Relaxed structures from a DFT study of these cases:
- trichloro(cyclopentadienyl)hafnium adsorbed on a full inhibitor layer of butanethiol (bound by BuSH → C4H9S* + ½ H2; 5.7 per nm²) on bare Ru(0001)
- the reaction [C4H9S]* + HfCpCl3 → Cl* + [C4H9S]Hf(C5H5)Cl2 (HfCpCl3 = trichloro(cyclopentadienyl)hafnium) at a full inhibitor layer of butanethiol (bound by BuSH → C4H9S* + ½ H2; 5.7 per nm²) on bare Ru(0001)
- the reaction HfCpCl3 → C5H4Cl3Hf* + H* (by C-H scission; HfCpCl3 = trichloro(cyclopentadienyl)hafnium) at a full inhibitor layer of butanethiol (bound by BuSH → C4H9S* + ½ H2; 5.7 per nm²) on bare Ru(0001)
- trichloro(cyclopentadienyl)hafnium adsorbed on a full inhibitor layer of butanethiol (bound by BuSH → C4H9S* + ½ H2; 5.7 per nm²), less one molecule per cell, on bare Ru(0001)
- the reaction HfCpCl3 → C5H4Cl3Hf* + H* (by C-H scission; HfCpCl3 = trichloro(cyclopentadienyl)hafnium) at a full inhibitor layer of butanethiol (bound by BuSH → C4H9S* + ½ H2; 5.7 per nm²), less one molecule per cell, on bare Ru(0001)
- the reaction HfCpCl3 → Hf(C5H5)Cl2* + Cl* (HfCpCl3 = trichloro(cyclopentadienyl)hafnium) at a full inhibitor layer of butanethiol (bound by BuSH → C4H9S* + ½ H2; 5.7 per nm²), less one molecule per cell, on bare Ru(0001)
- the reaction [C4H9S]* + HfCpCl3 → Cl* + [C4H9S]Hf(C5H5)Cl2 (HfCpCl3 = trichloro(cyclopentadienyl)hafnium) at a full inhibitor layer of butanethiol (bound by BuSH → C4H9S* + ½ H2; 5.7 per nm²), less one molecule per cell, on bare Ru(0001)

They can include metastable forms and reference structures, such as a clean host or a free molecule. Learned potentials proposed many of the starting structures, and made any amorphous part.

A slab (C37Cl3H77HfRu100S8), relaxed in r2SCAN+rVV10 with the first 50 atoms held:
226
Lattice="13.485 0 0 -6.7425 11.6784 0 0 0 30" pbc="T T F"
Ru 0 1.557 6
Ru 2.697 1.557 6
Ru 5.394 1.557 6
Ru 8.091 1.557 6
Ru 10.788 1.557 6
Ru -1.349 3.893 6
Ru 1.348 3.893 6
Ru 4.045 3.893 6
Ru 6.742 3.893 6
Ru 9.439 3.893 6
Ru -2.697 6.229 6
Ru 0 6.229 6
Ru 2.697 6.229 6
Ru 5.394 6.229 6
Ru 8.091 6.229 6
Ru -4.046 8.564 6
Ru -1.349 8.564 6
Ru 1.348 8.564 6
Ru 4.045 8.564 6
Ru 6.742 8.564 6
Ru -5.394 10.9 6
Ru -2.697 10.9 6
Ru 0 10.9 6
Ru 2.697 10.9 6
Ru 5.394 10.9 6
Ru 1.348 0.779 8.126
Ru 4.045 0.779 8.126
Ru 6.742 0.779 8.126
Ru 9.439 0.779 8.126
Ru 12.136 0.779 8.126
Ru 0 3.114 8.126
Ru 2.697 3.114 8.126
Ru 5.394 3.114 8.126
Ru 8.091 3.114 8.126
Ru 10.788 3.114 8.126
Ru -1.349 5.45 8.126
Ru 1.348 5.45 8.126
Ru 4.045 5.45 8.126
Ru 6.742 5.45 8.126
Ru 9.439 5.45 8.126
Ru -2.697 7.786 8.126
Ru 0 7.786 8.126
Ru 2.697 7.786 8.126
Ru 5.394 7.786 8.126
Ru 8.091 7.786 8.126
Ru -4.046 10.121 8.126
Ru -1.349 10.121 8.126
Ru 1.348 10.121 8.126
Ru 4.045 10.121 8.126
Ru 6.742 10.121 8.126
Ru 8.094 1.547 10.231
Ru -1.359 3.89 10.242
Ru 1.355 3.898 10.22
Ru 4.042 3.893 10.231
Ru -2.692 6.219 10.249
Ru -0.003 6.216 10.244
Ru 2.689 6.236 10.244
Ru 5.397 6.235 10.218
Ru 8.093 6.233 10.238
Ru -4.038 8.561 10.235
Ru -1.336 8.556 10.242
Ru 1.353 8.554 10.249
Ru 4.051 8.564 10.232
Ru 6.744 8.556 10.247
Ru -5.388 10.904 10.228
Ru -2.696 10.89 10.242
Ru 2.703 10.897 10.227
Ru 5.39 10.894 10.235
Ru -0.005 1.563 10.261
Ru 2.676 1.57 10.253
Ru 5.41 1.556 10.272
Ru 10.793 1.574 10.263
Ru 6.755 3.866 10.278
Ru 9.424 3.871 10.291
Ru 0 10.932 10.267
Ru 9.474 0.732 12.27
Ru 12.092 0.738 12.337
Ru 1.346 0.783 12.324
Ru 4.03 0.776 12.285
Ru 0.027 3.082 12.279
Ru 2.669 3.137 12.342
Ru 5.362 3.151 12.319
Ru -1.307 5.438 12.319
Ru 4.042 5.431 12.259
Ru 1.308 5.471 12.34
Ru 6.757 5.476 12.295
Ru 9.465 5.452 12.302
Ru -2.685 7.757 12.295
Ru 0.024 7.798 12.316
Ru 2.709 7.763 12.325
Ru 5.434 7.754 12.31
Ru 8.128 7.795 12.309
Ru -4.048 10.135 12.284
Ru -1.351 10.124 12.289
Ru 1.318 10.088 12.295
Ru 4.054 10.086 12.295
Ru 6.767 10.13 12.264
Ru 10.837 3.122 12.377
Ru 8.085 3.149 12.55
Ru 6.647 0.742 12.551
S 8.274 1.363 14.017
S 4.135 8.523 14.033
S 3.97 4.068 14.105
S 7.966 4.832 14.118
S 0.132 9.256 14.139
S -3.958 8.193 14.162
Cl -5.428 10.97 14.201
S 5.022 0.967 14.343
S -0.068 5.035 14.296
Cl 11.753 0.271 14.718
Hf -0.433 2.367 14.786
Cl 10.809 3.356 14.977
H -0.929 7.109 15.214
H 2.801 5.581 15.527
H 4.522 5.947 15.461
H 6.478 9.189 15.492
H 1.982 9.9 15.5
H -3.188 11.117 15.462
H 2.462 1.586 15.574
H 6.495 3.688 15.596
C 3.801 5.142 15.619
H 1.675 8.164 15.591
H -1.536 10.532 15.573
C -0.771 6.121 15.65
H -3.544 6.378 15.71
C -4.157 7.277 15.744
C 1.208 9.149 15.654
C -2.158 11.423 15.663
H 7.311 0.153 15.758
C 7.921 1.054 15.802
C 7.178 4.524 15.77
H -1.744 5.653 15.807
H 8.278 6.984 15.766
H 6.572 5.421 15.923
C 4.418 8.742 15.859
H 7.272 1.872 16.115
H 4.008 9.729 16.084
C 1.582 1.803 16.162
H 1.626 4.003 16.227
H 6.217 7.641 16.276
C 5.879 8.685 16.257
H 3.809 7.986 16.359
C 1.134 3.095 16.512
H 2.888 11.624 16.488
H 9.839 1.672 16.587
H -6.056 11.488 16.566
C 0.648 0.878 16.68
C 9.107 0.875 16.73
H 8.692 3.397 16.818
H -4.358 9.133 16.795
C 8.116 4.314 16.945
C 4.012 4.423 16.937
C 0.021 6.135 16.948
H 0.762 6.931 16.934
C -3.831 8.179 16.92
H -2.763 8.424 16.914
C 4.703 0.436 17.014
H 4.195 1.405 16.973
H 3.439 3.498 16.966
H 5.055 4.128 17.039
H 8.85 5.119 16.978
H 0.595 5.224 17.049
H -0.394 8.698 17.021
C 0.472 9.362 16.962
H 0.067 10.376 17.005
H 5.751 0.663 17.237
C -0.091 2.967 17.216
C -0.381 1.593 17.317
H -0.719 3.759 17.587
C 6.111 9.349 17.617
H 5.721 10.372 17.568
H 12.218 1.163 17.76
H 7.188 9.443 17.787
H -3.677 11.094 17.949
H 2.601 5.683 17.962
C 3.614 5.298 18.123
H -1.693 5.547 18.101
H 2.243 9.822 18.094
C 8.637 0.845 18.182
C -0.853 6.247 18.197
H 4.269 6.174 18.165
H 8.196 7.255 18.192
C -4.228 7.53 18.242
H 1.797 8.138 18.156
C 1.381 9.151 18.174
H -2.122 10.329 18.209
C -2.623 11.301 18.159
H 7.901 0.05 18.309
H 6.683 3.411 18.282
C 7.355 4.278 18.271
H 6.703 5.158 18.339
H -3.679 6.59 18.348
H -1.312 7.239 18.259
H 8.106 1.773 18.407
H 4.397 8.547 18.697
C 5.482 8.623 18.798
H 5.878 7.607 18.89
H 3.615 11.435 18.944
H 10.466 1.505 19.143
C 9.778 0.656 19.171
H 9.011 3.437 19.404
H 2.958 3.703 19.424
C 3.659 4.541 19.443
H -4.531 9.337 19.412
C 4.246 0.344 19.493
H 3.692 1.286 19.476
C 8.271 4.234 19.489
H 0.284 4.906 19.463
C -0.084 5.936 19.476
C -3.985 8.392 19.472
C 0.661 9.387 19.496
H 4.656 4.135 19.633
H 8.814 5.173 19.605
H 0.785 6.588 19.588
H -2.925 8.635 19.584
H -0.19 8.712 19.607
H 0.273 10.406 19.565
H 5.291 0.581 19.713
H 5.691 9.143 19.735
H 9.409 0.564 20.195
H 3.391 5.183 20.285
H 1.326 9.226 20.348
H -2.883 11.419 20.318
H 7.702 4.064 20.406
H -0.709 6.06 20.362
H -4.306 7.878 20.381

A slab (C32H72Ru100S8), relaxed in r2SCAN+rVV10 with the first 50 atoms held:
212
Lattice="13.485 0 0 -6.7425 11.6784 0 0 0 27.5" pbc="T T F"
Ru 0 1.557 6
Ru 2.697 1.557 6
Ru 5.394 1.557 6
Ru 8.091 1.557 6
Ru 10.788 1.557 6
Ru -1.349 3.893 6
Ru 1.348 3.893 6
Ru 4.045 3.893 6
Ru 6.742 3.893 6
Ru 9.439 3.893 6
Ru -2.697 6.229 6
Ru 0 6.229 6
Ru 2.697 6.229 6
Ru 5.394 6.229 6
Ru 8.091 6.229 6
Ru -4.046 8.564 6
Ru -1.349 8.564 6
Ru 1.348 8.564 6
Ru 4.045 8.564 6
Ru 6.742 8.564 6
Ru -5.394 10.9 6
Ru -2.697 10.9 6
Ru 0 10.9 6
Ru 2.697 10.9 6
Ru 5.394 10.9 6
Ru 1.348 0.779 8.126
Ru 4.045 0.779 8.126
Ru 6.742 0.779 8.126
Ru 9.439 0.779 8.126
Ru 12.136 0.779 8.126
Ru 0 3.114 8.126
Ru 2.697 3.114 8.126
Ru 5.394 3.114 8.126
Ru 8.091 3.114 8.126
Ru 10.788 3.114 8.126
Ru -1.349 5.45 8.126
Ru 1.348 5.45 8.126
Ru 4.045 5.45 8.126
Ru 6.742 5.45 8.126
Ru 9.439 5.45 8.126
Ru -2.697 7.786 8.126
Ru 0 7.786 8.126
Ru 2.697 7.786 8.126
Ru 5.394 7.786 8.126
Ru 8.091 7.786 8.126
Ru -4.046 10.121 8.126
Ru -1.349 10.121 8.126
Ru 1.348 10.121 8.126
Ru 4.045 10.121 8.126
Ru 6.742 10.121 8.126
Ru 0.007 1.545 10.249
Ru 8.095 1.548 10.223
Ru 2.674 1.553 10.234
Ru 10.808 1.566 10.224
Ru 1.35 3.884 10.25
Ru 4.04 3.89 10.229
Ru -2.695 6.231 10.245
Ru -0.009 6.223 10.238
Ru 5.397 6.234 10.218
Ru 8.09 6.236 10.236
Ru -4.047 8.567 10.236
Ru -1.34 8.555 10.244
Ru 4.051 8.57 10.228
Ru 6.743 8.563 10.23
Ru 2.701 10.896 10.245
Ru 5.396 10.904 10.245
Ru 5.411 1.553 10.279
Ru -1.348 3.895 10.258
Ru 6.759 3.869 10.284
Ru 9.427 3.873 10.274
Ru 2.689 6.237 10.255
Ru 1.352 8.558 10.261
Ru -5.387 10.904 10.264
Ru -2.702 10.894 10.266
Ru 0.005 10.932 10.283
Ru 9.535 0.739 12.28
Ru 1.325 0.782 12.3
Ru 4.007 0.764 12.32
Ru 12.147 0.773 12.294
Ru 2.683 3.099 12.316
Ru 5.367 3.141 12.319
Ru 10.826 3.092 12.295
Ru -1.333 5.438 12.322
Ru 4.042 5.449 12.277
Ru 9.476 5.434 12.299
Ru 1.338 5.483 12.307
Ru 6.76 5.477 12.299
Ru -2.699 7.777 12.3
Ru 0.009 7.804 12.328
Ru 2.721 7.774 12.329
Ru 5.446 7.764 12.297
Ru 8.101 7.811 12.313
Ru -4.07 10.144 12.332
Ru -1.356 10.115 12.283
Ru 1.327 10.068 12.337
Ru 4.078 10.155 12.328
Ru 6.753 10.163 12.28
Ru -0.029 3.103 12.35
Ru 8.118 3.171 12.542
Ru 6.657 0.721 12.557
S 8.321 1.362 13.971
S 3.916 4.014 14.039
S 4.179 8.587 13.998
S -0.099 4.617 14.116
S -4.008 8.38 14.107
S 7.902 4.822 14.162
S 0.256 9.121 14.253
S 5.065 0.853 14.358
H 1.844 7.555 15.146
H -1.99 10.263 15.29
H -1.969 3.935 15.436
H -3.523 6.427 15.378
H 6.569 3.277 15.454
H 6.523 7.725 15.472
H 6.564 9.473 15.505
H 10.441 0.182 15.554
C 1.326 8.409 15.586
H 1.226 11.466 15.62
C 8.395 0.79 15.702
C 7.082 4.206 15.715
C -1.084 4.528 15.684
C 3.497 4.578 15.748
H 2.483 4.982 15.662
C -4.014 7.36 15.658
C -2.127 11.28 15.653
C 4.622 8.623 15.794
H 2.062 9.185 15.803
H -3.198 11.458 15.794
H 6.327 4.961 15.947
H -1.401 5.552 15.902
H 8.422 7.142 15.863
H 4.186 5.401 15.961
C 6.12 8.599 15.997
H 4.124 7.755 16.232
H 4.171 9.53 16.205
C 9.801 0.735 16.254
H 7.723 1.408 16.297
H 10.23 1.742 16.326
H 0.092 2.935 16.5
H 8.891 3.388 16.534
H 2.856 2.697 16.558
H -0.157 7.241 16.618
H -2.294 8.212 16.612
H 4.581 2.984 16.682
C 3.604 3.469 16.774
C -0.276 3.92 16.812
C 8.078 4.054 16.845
C -3.348 8.02 16.842
C 0.592 8.009 16.849
H -0.332 11.138 16.815
C -1.337 11.554 16.925
H 5.533 0.959 17.046
H 0.608 4.543 16.999
H 8.547 5.022 17.047
H -3.807 8.996 17.033
H 0.05 8.866 17.269
H 2.119 6.616 17.425
C 6.503 8.569 17.478
H 2.709 10.705 17.507
C 9.794 0.062 17.625
H 7.587 8.694 17.557
H 5.191 11.404 17.614
H 6.503 6.411 17.684
H 11.491 3.208 17.887
H -3.003 6.159 17.851
C 1.589 7.465 17.873
H 7.014 2.537 17.954
H 6.063 9.43 17.989
C 7.441 3.532 18.131
C -1.088 3.787 18.097
C -3.469 7.126 18.075
H 2.353 8.228 18.069
H -2.118 9.919 18.07
C 3.434 3.99 18.199
H 5.005 7.17 18.225
C 6.091 7.287 18.193
C -1.95 10.987 18.197
C 11.16 0.093 18.293
H 9.052 0.546 18.272
H 2.453 4.464 18.303
H 8.955 6.911 18.252
H 6.596 4.174 18.405
H -1.435 4.777 18.415
H 4.174 4.778 18.384
H -2.935 11.438 18.364
H 11.431 1.112 18.571
H 0.074 2.153 18.922
H 9.286 2.828 19.028
H 0.17 6.29 19.018
H 2.846 2.098 19.077
H 4.576 2.426 19.163
C 3.587 2.886 19.235
C -0.295 3.137 19.222
C 0.95 7.038 19.185
H 6.451 7.271 19.224
H -1.801 7.936 19.202
H 4.441 11.162 19.199
C 8.439 3.472 19.28
C -2.86 7.71 19.341
H -0.076 10.736 19.258
C -1.053 11.208 19.408
H 0.572 3.745 19.492
H 8.838 4.466 19.498
H 5.868 0.595 19.583
H -3.362 8.636 19.629
H 0.49 7.888 19.695
H 1.687 6.603 19.864
H -0.903 3.008 20.12
H 7.983 3.084 20.192
H -2.942 7.01 20.176
H 3.465 3.262 20.252
H -1.49 10.789 20.317

A slab (C32H72Ru100S8), relaxed in r2SCAN+rVV10 with the first 50 atoms held:
212
Lattice="13.485 0 0 -6.7425 11.6784 0 0 0 27.5" pbc="T T F"
Ru 0 1.557 6
Ru 2.697 1.557 6
Ru 5.394 1.557 6
Ru 8.091 1.557 6
Ru 10.788 1.557 6
Ru -1.349 3.893 6
Ru 1.348 3.893 6
Ru 4.045 3.893 6
Ru 6.742 3.893 6
Ru 9.439 3.893 6
Ru -2.697 6.229 6
Ru 0 6.229 6
Ru 2.697 6.229 6
Ru 5.394 6.229 6
Ru 8.091 6.229 6
Ru -4.046 8.564 6
Ru -1.349 8.564 6
Ru 1.348 8.564 6
Ru 4.045 8.564 6
Ru 6.742 8.564 6
Ru -5.394 10.9 6
Ru -2.697 10.9 6
Ru 0 10.9 6
Ru 2.697 10.9 6
Ru 5.394 10.9 6
Ru 1.348 0.779 8.126
Ru 4.045 0.779 8.126
Ru 6.742 0.779 8.126
Ru 9.439 0.779 8.126
Ru 12.136 0.779 8.126
Ru 0 3.114 8.126
Ru 2.697 3.114 8.126
Ru 5.394 3.114 8.126
Ru 8.091 3.114 8.126
Ru 10.788 3.114 8.126
Ru -1.349 5.45 8.126
Ru 1.348 5.45 8.126
Ru 4.045 5.45 8.126
Ru 6.742 5.45 8.126
Ru 9.439 5.45 8.126
Ru -2.697 7.786 8.126
Ru 0 7.786 8.126
Ru 2.697 7.786 8.126
Ru 5.394 7.786 8.126
Ru 8.091 7.786 8.126
Ru -4.046 10.121 8.126
Ru -1.349 10.121 8.126
Ru 1.348 10.121 8.126
Ru 4.045 10.121 8.126
Ru 6.742 10.121 8.126
Ru 8.099 1.549 10.238
Ru 5.388 1.558 10.237
Ru 10.79 1.559 10.229
Ru -1.36 3.889 10.245
Ru 9.443 3.897 10.247
Ru -2.705 6.241 10.225
Ru -0.004 6.227 10.232
Ru 5.398 6.233 10.246
Ru 8.091 6.231 10.247
Ru -4.047 8.573 10.23
Ru 4.051 8.563 10.233
Ru 0.008 10.901 10.239
Ru 2.701 10.908 10.245
Ru 5.398 10.9 10.249
Ru 0.013 1.548 10.256
Ru 2.683 1.562 10.265
Ru 1.359 3.889 10.26
Ru 4.038 3.891 10.261
Ru 6.734 3.896 10.251
Ru 2.698 6.231 10.267
Ru -1.355 8.554 10.255
Ru 1.355 8.559 10.259
Ru 6.742 8.564 10.257
Ru -5.388 10.911 10.26
Ru -2.702 10.905 10.266
Ru 12.18 0.75 12.337
Ru 1.344 0.773 12.314
Ru 4.012 0.767 12.335
Ru 6.772 0.777 12.288
Ru 9.423 0.752 12.33
Ru -0.007 3.118 12.325
Ru 5.416 3.11 12.317
Ru 10.794 3.105 12.312
Ru 8.082 3.151 12.302
Ru -1.339 5.442 12.276
Ru 4.042 5.424 12.327
Ru 9.423 5.427 12.32
Ru 1.306 5.483 12.316
Ru 6.748 5.468 12.28
Ru -2.691 7.756 12.318
Ru 0.004 7.811 12.329
Ru 2.7 7.772 12.334
Ru 5.431 7.765 12.338
Ru 8.071 7.779 12.325
Ru -1.349 10.12 12.302
Ru 1.328 10.121 12.322
Ru 4.054 10.118 12.307
Ru -4.059 10.162 12.347
Ru 6.749 10.165 12.29
Ru 2.691 3.141 12.368
S 5.462 1.458 14.006
S 10.828 1.531 14.017
S -4.051 8.567 14.001
S 4.104 8.599 14.021
S -0.139 4.669 14.123
S 0.092 9.287 14.126
S 3.597 4.248 14.294
S 8.61 4.365 14.259
H 7.291 6.241 15.074
H 6.369 4.732 15.184
H 2.119 5.945 15.231
H -1.68 6.138 15.235
H -2.186 4.453 15.353
C 7.35 5.185 15.356
C -1.337 5.129 15.481
H 1.704 8.205 15.501
C 2.618 5.061 15.63
H 6.233 10.061 15.574
H 6.4 8.321 15.68
C 5.825 1.08 15.765
H 6.915 1.114 15.848
C 11.264 1.438 15.81
C -4.236 8.65 15.826
C 0.775 8.721 15.755
C 4.388 8.989 15.807
H 5.497 0.046 15.888
H 12.201 1.999 15.886
H 1.854 4.334 15.914
H 11.478 0.384 15.996
H -5.004 9.407 15.988
H 3.789 9.881 16.002
H 8.861 7.674 16.133
H 0.062 7.989 16.146
C 5.861 9.174 16.106
H -2.569 9.947 16.207
H 1.63 10.625 16.24
H -2.196 8.238 16.336
H 9.911 2.992 16.403
H 3.973 8.151 16.374
H 4.08 2.077 16.524
H 4.249 6.147 16.5
H 9.279 1.378 16.631
H 5.549 3.03 16.588
C -2.961 8.989 16.565
C 5.153 2.021 16.739
C 10.188 1.985 16.729
C 0.987 9.874 16.716
C 7.825 5.011 16.793
H 8.89 5.275 16.846
C 3.508 5.401 16.81
C -0.725 5.059 16.862
H 0.135 5.731 16.919
H 0.029 10.369 16.9
H -0.341 4.049 17.058
H 7.761 3.953 17.074
H 4.075 4.518 17.115
H 7.107 6.91 17.439
C 6.144 9.277 17.607
H 5.992 5.603 17.749
H -2.135 6.439 17.71
H 2.046 6.729 17.657
C 7.05 5.873 17.778
H 7.225 9.218 17.771
H 6.054 11.43 17.817
H -2.593 4.764 17.881
C -1.739 5.443 17.936
H 2.572 9.003 17.894
C 2.69 5.91 17.994
H 5.72 8.401 18.106
C -3.22 9.039 18.071
C 1.584 9.445 18.054
H 4.524 10.613 18.142
C 5.38 1.583 18.182
C 10.643 2.013 18.188
H 4.895 0.614 18.343
H 6.453 1.419 18.344
H 11.57 2.594 18.262
H 2.014 5.112 18.321
H -3.904 9.867 18.29
C 5.607 10.538 18.261
H -3.747 8.124 18.372
H 10.9 1.003 18.513
H 0.967 8.653 18.494
H -1.419 10.104 18.643
H 2.277 11.424 18.588
H -1.269 8.351 18.705
H 9.377 3.634 18.878
H 4.182 7.209 18.886
C -1.949 9.184 18.894
H 3.796 2.79 19.043
C 1.696 10.61 19.027
H 8.657 2.041 19.063
C 9.597 2.596 19.127
H 5.386 3.55 19.081
C 4.862 2.598 19.191
C 7.563 5.782 19.209
C 3.531 6.379 19.172
C -1.148 5.424 19.338
H 8.626 6.037 19.263
H 5.82 10.554 19.332
H 0.711 11.01 19.278
H -0.305 6.117 19.417
H 4.17 5.577 19.549
H -0.778 4.428 19.594
H 7.448 4.773 19.612
H 7.022 6.467 19.867
H 2.903 6.721 19.997
H -2.163 9.203 19.965
H 2.186 10.314 19.957
H -1.887 5.71 20.09
H 5.002 2.256 20.219
H 9.931 2.565 20.166

A slab (C37Cl3H77HfRu100S8), relaxed in r2SCAN+rVV10 with the first 50 atoms held:
226
Lattice="13.485 0 0 -6.7425 11.6784 0 0 0 30" pbc="T T F"
Ru 0 1.557 6
Ru 2.697 1.557 6
Ru 5.394 1.557 6
Ru 8.091 1.557 6
Ru 10.788 1.557 6
Ru -1.349 3.893 6
Ru 1.348 3.893 6
Ru 4.045 3.893 6
Ru 6.742 3.893 6
Ru 9.439 3.893 6
Ru -2.697 6.229 6
Ru 0 6.229 6
Ru 2.697 6.229 6
Ru 5.394 6.229 6
Ru 8.091 6.229 6
Ru -4.046 8.564 6
Ru -1.349 8.564 6
Ru 1.348 8.564 6
Ru 4.045 8.564 6
Ru 6.742 8.564 6
Ru -5.394 10.9 6
Ru -2.697 10.9 6
Ru 0 10.9 6
Ru 2.697 10.9 6
Ru 5.394 10.9 6
Ru 1.348 0.779 8.126
Ru 4.045 0.779 8.126
Ru 6.742 0.779 8.126
Ru 9.439 0.779 8.126
Ru 12.136 0.779 8.126
Ru 0 3.114 8.126
Ru 2.697 3.114 8.126
Ru 5.394 3.114 8.126
Ru 8.091 3.114 8.126
Ru 10.788 3.114 8.126
Ru -1.349 5.45 8.126
Ru 1.348 5.45 8.126
Ru 4.045 5.45 8.126
Ru 6.742 5.45 8.126
Ru 9.439 5.45 8.126
Ru -2.697 7.786 8.126
Ru 0 7.786 8.126
Ru 2.697 7.786 8.126
Ru 5.394 7.786 8.126
Ru 8.091 7.786 8.126
Ru -4.046 10.121 8.126
Ru -1.349 10.121 8.126
Ru 1.348 10.121 8.126
Ru 4.045 10.121 8.126
Ru 6.742 10.121 8.126
Ru 5.392 1.549 10.241
Ru 8.088 1.546 10.214
Ru 10.794 1.553 10.231
Ru 6.735 3.902 10.244
Ru 9.448 3.887 10.244
Ru -2.697 6.232 10.236
Ru 5.397 6.239 10.232
Ru 8.08 6.24 10.246
Ru -4.041 8.568 10.245
Ru -1.338 8.563 10.225
Ru 1.361 8.559 10.25
Ru 4.053 8.563 10.23
Ru -2.709 10.901 10.249
Ru 0.007 10.897 10.235
Ru 2.707 10.89 10.218
Ru 0.005 1.562 10.27
Ru 2.676 1.562 10.271
Ru -1.35 3.891 10.264
Ru 1.351 3.882 10.258
Ru 4.037 3.89 10.261
Ru -0.003 6.222 10.252
Ru 2.696 6.232 10.263
Ru 6.741 8.562 10.257
Ru -5.386 10.916 10.28
Ru 5.402 10.903 10.261
Ru 4.064 0.775 12.311
Ru 6.765 0.784 12.299
Ru 9.434 0.765 12.252
Ru 5.402 3.109 12.306
Ru 8.081 3.143 12.284
Ru 10.763 3.086 12.321
Ru -1.363 5.438 12.319
Ru 4.047 5.424 12.31
Ru 6.765 5.45 12.32
Ru 9.455 5.438 12.287
Ru 1.361 5.461 12.29
Ru -2.664 7.768 12.283
Ru 0.013 7.778 12.28
Ru 2.689 7.77 12.328
Ru 5.426 7.763 12.327
Ru 8.113 7.786 12.324
Ru -4.03 10.129 12.33
Ru -1.305 10.1 12.292
Ru 1.327 10.115 12.304
Ru 4.046 10.109 12.308
Ru 6.76 10.116 12.3
Ru 1.357 0.739 12.441
Ru 12.09 0.748 12.363
Ru -0.027 3.196 12.391
Ru 2.685 3.152 12.356
H 0.016 1.629 13.307
S 4.089 8.555 14.025
S 10.597 1.429 14.109
S 5.467 1.506 14.056
S 7.971 4.599 14.114
S -3.934 8.274 14.099
S 0.013 9.934 14.239
S 3.514 4.374 14.318
S -0.495 4.587 14.276
C -5.284 11.592 14.343
H 0.406 7.483 14.412
H 6.398 10.279 14.69
H 8.56 0.521 15.029
H 3.357 0.791 15.009
C -0.081 8.269 15.027
C -6.087 10.589 14.993
H -1.142 8.038 15.074
C 2.604 0.049 15.181
H 10.82 4.122 15.265
H 2.837 6.456 15.306
H -3.607 6.27 15.375
C 9.544 0.679 15.472
H 6.06 4.399 15.531
H 1.584 5.23 15.513
C -1.64 3.992 15.617
C 2.656 5.417 15.589
H 6.421 7.946 15.598
H 3.259 11.38 15.639
H -1.442 2.924 15.7
H 7.194 3.057 15.745
C 7.11 4.141 15.692
C -3.884 7.282 15.671
C 5.637 0.967 15.841
C 4.431 8.665 15.846
H -1.427 11.602 15.823
H 6.713 0.969 16.019
H 8.558 7.269 15.982
H 4.652 9.717 16.032
H 5.307 6.726 16.142
C -5.345 10.013 16.064
C -4.142 10.749 16.193
C 5.58 7.777 16.28
H 1.667 8.244 16.254
C 0.584 8.252 16.394
H 3.499 8.416 16.355
Cl 1.146 2.727 16.527
H 8.898 2.407 16.575
H -2.823 8.917 16.571
C 9.509 1.515 16.732
H 3.833 1.819 16.682
H -2.002 7.409 16.713
H 7.821 9.219 16.714
H 7.573 5.886 16.839
C -2.991 7.86 16.759
Hf 0.841 0.464 16.9
C 4.904 1.779 16.891
H 5.243 2.814 16.873
C -1.362 4.703 16.929
C 7.703 4.807 16.915
H -1.822 5.69 16.916
H 0.334 7.296 16.868
H 0.533 10.341 16.868
H 10.51 1.87 16.962
H 8.784 4.626 16.955
H -0.288 4.865 17.028
C 3.178 5.083 16.981
H -3.402 10.634 16.967
H 3.19 4.002 17.112
H 4.218 5.407 17.082
C 0.217 9.4 17.325
H -0.87 9.465 17.428
Cl 5.371 11.673 17.51
C 6.002 8.057 17.729
H 7.915 0.511 17.775
H 1.273 5.566 17.84
H 6.24 9.117 17.831
C 8.981 0.704 17.914
H 6.93 7.511 17.924
H 2.716 11.398 17.906
H -1.439 2.923 18.131
H 10.548 3.829 18.118
C 2.328 5.709 18.086
H 2.482 6.79 18.107
H 7.118 3.224 18.247
C -1.849 3.938 18.156
C 7.048 4.317 18.202
H 5.978 4.546 18.165
C -3.556 7.665 18.162
H -4.56 8.099 18.217
H 4.688 0.176 18.318
C 5.127 1.18 18.283
H -3.68 6.593 18.353
H 6.198 1.043 18.459
H 1.952 9.259 18.615
H 4.07 8.269 18.702
C 0.861 9.253 18.695
H 4.749 6.643 18.796
C 4.997 7.703 18.811
Cl 1.717 0.121 19.06
H -2.626 9.375 19.118
H 3.481 2.232 19.212
H -1.669 7.896 19.21
C -2.687 8.29 19.242
H 0.576 8.312 19.173
C 9.222 1.36 19.266
H 8.768 2.351 19.322
C 4.536 2.034 19.395
H 0.576 10.07 19.362
H 10.292 1.475 19.453
H 5.049 2.993 19.469
H 2.231 4.075 19.496
C -1.445 4.611 19.459
H -0.357 4.68 19.539
H 8.723 4.709 19.53
C 7.654 4.925 19.459
C 2.581 5.108 19.462
H -1.848 5.624 19.527
H 7.536 6.01 19.472
H 3.643 5.099 19.719
H 5.405 7.935 19.797
H 8.803 0.758 20.075
H 2.058 5.667 20.241
H -3.09 8.097 20.238
H -1.807 4.051 20.324
H 4.615 1.534 20.362
H 7.176 4.528 20.357
